Relaxed structures: I41/amd Sn(101) on Pmmn RuB2(100)

5 cells of Sn(101) on 5 of RuB2(100), with [1-3-1] along [012]; the film is strained by +0.3% and −3.6% in the plane and +1.8% along its normal. The learned potential PET-MAD placed the film on the substrate, for up to three pairs of terminations. DFT then relaxed up to 6 Å on each side of the interface, with the rest of the substrate held and the rest of the film rigid, and the same atoms of each slab alone.

The interface (B80Ru40Sn50), relaxed in r2SCAN+rVV10:
170
Lattice="-8.0754 4.6449 0 -4.0377 -9.2898 0 0 0 38.4" pbc="T T F"
B -10.626 -5.484 7.205
B -6.588 -5.484 7.205
B -2.551 -5.484 7.205
B -10.629 -3.795 7.203
B -6.591 -3.795 7.203
B -2.553 -3.795 7.203
B -6.588 -0.839 7.205
B -2.551 -0.839 7.205
B -2.553 0.85 7.203
B -6.591 0.85 7.203
Ru -8.657 -4.641 7.269
Ru -4.619 -4.641 7.269
Ru -8.657 0.003 7.269
Ru -4.619 0.003 7.269
Ru -0.581 0.003 7.269
B -5.457 -7.864 8.496
Ru -7.42 -6.964 8.458
Ru -3.382 -6.964 8.458
B -9.493 -6.066 8.493
B -5.455 -6.066 8.493
B -9.495 -3.219 8.496
B -5.457 -3.219 8.496
B -1.419 -3.219 8.496
Ru -7.42 -2.319 8.458
Ru -3.382 -2.319 8.458
B -9.493 -1.421 8.493
B -5.455 -1.421 8.493
B -1.418 -1.421 8.493
B -5.457 1.426 8.496
Ru -7.42 2.326 8.458
B -6.581 -5.552 9.95
B -2.543 -5.552 9.95
B -10.62 -3.736 9.949
B -6.582 -3.736 9.949
B -2.544 -3.736 9.949
B -6.581 -0.907 9.95
B -2.543 -0.907 9.95
B -6.582 0.909 9.949
B -2.544 0.909 9.949
B -6.581 3.738 9.95
Ru -8.664 -4.642 10.014
Ru -4.627 -4.642 10.014
Ru -8.664 0.003 10.014
Ru -4.627 0.003 10.014
Ru -0.589 0.003 10.014
B -5.497 -7.88 11.39
Ru -7.457 -6.966 11.377
Ru -3.42 -6.966 11.377
B -9.533 -6.052 11.388
B -5.495 -6.052 11.388
B -9.535 -3.235 11.39
B -5.497 -3.235 11.39
B -1.46 -3.235 11.39
Ru -7.457 -2.321 11.377
Ru -3.42 -2.321 11.377
B -9.533 -1.408 11.388
B -5.495 -1.407 11.388
B -1.458 -1.407 11.388
B -5.497 1.41 11.39
Ru -7.457 2.324 11.377
B -6.613 -5.559 12.822
B -2.573 -5.561 12.821
Ru -8.689 -4.643 12.85
B -10.653 -3.731 12.818
B -6.613 -3.728 12.825
B -2.575 -3.73 12.819
B -6.611 -0.919 12.824
B -2.576 -0.916 12.815
Ru -0.616 -0.001 12.847
B -6.611 0.914 12.822
B -2.577 0.917 12.817
B -6.612 3.729 12.819
Ru -4.652 -4.645 12.868
Ru -8.689 -0.001 12.855
Ru -4.652 -0.003 12.865
Ru -7.486 -6.966 14.197
Ru -3.45 -6.963 14.202
Ru -7.484 -2.322 14.209
Ru -3.449 -2.321 14.189
Ru -7.484 2.319 14.197
B -5.529 -7.876 14.26
B -9.565 -6.055 14.267
B -5.531 -6.052 14.276
B -9.566 -3.232 14.261
B -5.528 -3.239 14.284
B -1.492 -3.236 14.269
B -9.567 -1.407 14.27
B -5.529 -1.41 14.279
B -1.487 -1.413 14.255
B -5.526 1.409 14.277
B -6.649 -5.567 15.721
B -2.612 -5.555 15.709
Ru -8.724 -4.65 15.706
B -10.695 -3.739 15.69
B -6.648 -3.745 15.72
B -2.607 -3.735 15.702
B -6.649 -0.904 15.72
B -2.612 -0.913 15.682
Ru -8.722 0.006 15.728
Ru -0.65 -0.003 15.686
B -6.641 0.919 15.719
B -2.608 0.905 15.691
B -6.647 3.737 15.701
Ru -4.692 -4.655 15.759
Ru -4.69 0.001 15.755
Ru -7.496 -7.01 17.029
Ru -3.486 -6.972 17.043
B -9.591 -3.164 17.027
Ru -7.531 -2.326 17.03
Ru -3.478 -2.309 17.006
Ru -7.53 2.352 17.013
B -5.542 -7.886 17.111
B -5.564 -6.153 17.111
B -9.597 -6.068 17.122
B -5.564 -3.198 17.125
B -1.522 -3.199 17.116
B -9.605 -1.452 17.098
B -5.549 -1.467 17.091
B -1.511 -1.466 17.064
B -5.556 1.485 17.128
Sn -4.137 0.007 18.724
Sn -4.471 -4.682 18.755
Sn -8.776 -4.565 18.803
Sn -0.459 -0.143 18.788
Sn -8.728 -0.213 18.862
Sn -6.575 1.534 19.426
Sn -6.401 -2.305 19.527
Sn -2.497 -2.609 19.632
Sn -6.719 -6.477 19.696
Sn -10.751 -2.503 19.759
Sn -4.813 -7.775 21.94
Sn -7.195 -4.031 21.991
Sn -4.005 -1.244 22.022
Sn -9.68 -0.307 22.089
Sn -6.441 2.558 22.134
Sn -3.694 1.621 22.81
Sn -4.495 -4.918 22.874
Sn -10.07 -3.929 22.856
Sn -1.245 -2.063 22.893
Sn -6.944 -1.148 22.865
Sn -7.364 -5.39 24.868
Sn -4.134 -2.603 24.868
Sn -9.787 -1.674 24.868
Sn -0.904 0.184 24.868
Sn -6.557 1.113 24.868
Sn -4.599 -6.226 25.621
Sn -10.251 -5.297 25.621
Sn -7.021 -2.51 25.621
Sn -3.791 0.277 25.621
Sn -9.444 1.206 25.621
Sn -7.48 -6.846 27.66
Sn -4.25 -4.059 27.66
Sn -9.903 -3.13 27.66
Sn -1.02 -1.272 27.66
Sn -6.673 -0.343 27.66
Sn -4.714 -7.704 28.566
Sn -7.136 -3.988 28.566
Sn -3.906 -1.201 28.566
Sn -9.559 -0.272 28.566
Sn -6.329 2.515 28.566
Sn -4.38 -5.323 30.469
Sn -10.033 -4.394 30.469
Sn -1.15 -2.536 30.469
Sn -6.803 -1.607 30.469
Sn -3.572 1.18 30.469
Sn -7.278 -5.265 31.347
Sn -4.048 -2.478 31.347
Sn -9.7 -1.549 31.347
Sn -0.818 0.309 31.347
Sn -6.47 1.238 31.347

The strained slab of I41/amd Sn(101) alone (Sn50), relaxed in r2SCAN+rVV10:
50
Lattice="-8.0754 4.6449 0 -4.0377 -9.2898 0 0 0 25.6" pbc="T T F"
Sn -4.725 -6.602 6.688
Sn -7.148 -2.886 6.688
Sn -3.918 -0.099 6.688
Sn -9.57 0.83 6.688
Sn -6.34 3.616 6.688
Sn -7.622 -6.501 7.585
Sn -4.391 -3.714 7.585
Sn -10.044 -2.785 7.585
Sn -1.161 -0.927 7.585
Sn -6.814 0.002 7.585
Sn -4.833 -7.824 9.454
Sn -7.255 -4.108 9.454
Sn -4.025 -1.321 9.454
Sn -9.678 -0.392 9.454
Sn -6.448 2.395 9.454
Sn -4.503 -4.966 10.389
Sn -10.156 -4.037 10.389
Sn -1.273 -2.179 10.389
Sn -6.926 -1.25 10.389
Sn -3.695 1.537 10.389
Sn -7.41 -5.555 12.423
Sn -4.18 -2.768 12.423
Sn -9.832 -1.839 12.423
Sn -0.95 0.019 12.423
Sn -6.602 0.948 12.423
Sn -4.644 -6.391 13.177
Sn -10.297 -5.462 13.177
Sn -7.067 -2.676 13.177
Sn -3.837 0.111 13.177
Sn -9.49 1.04 13.177
Sn -7.526 -7.011 15.215
Sn -4.296 -4.224 15.215
Sn -9.949 -3.295 15.215
Sn -1.066 -1.437 15.215
Sn -6.719 -0.508 15.215
Sn -4.76 -7.869 16.122
Sn -7.182 -4.153 16.122
Sn -3.952 -1.366 16.122
Sn -9.605 -0.437 16.122
Sn -6.375 2.35 16.122
Sn -4.426 -5.489 18.025
Sn -10.079 -4.56 18.025
Sn -1.196 -2.702 18.025
Sn -6.848 -1.773 18.025
Sn -3.618 1.014 18.025
Sn -7.324 -5.43 18.902
Sn -4.093 -2.643 18.902
Sn -9.746 -1.714 18.902
Sn -0.863 0.143 18.902
Sn -6.516 1.073 18.902
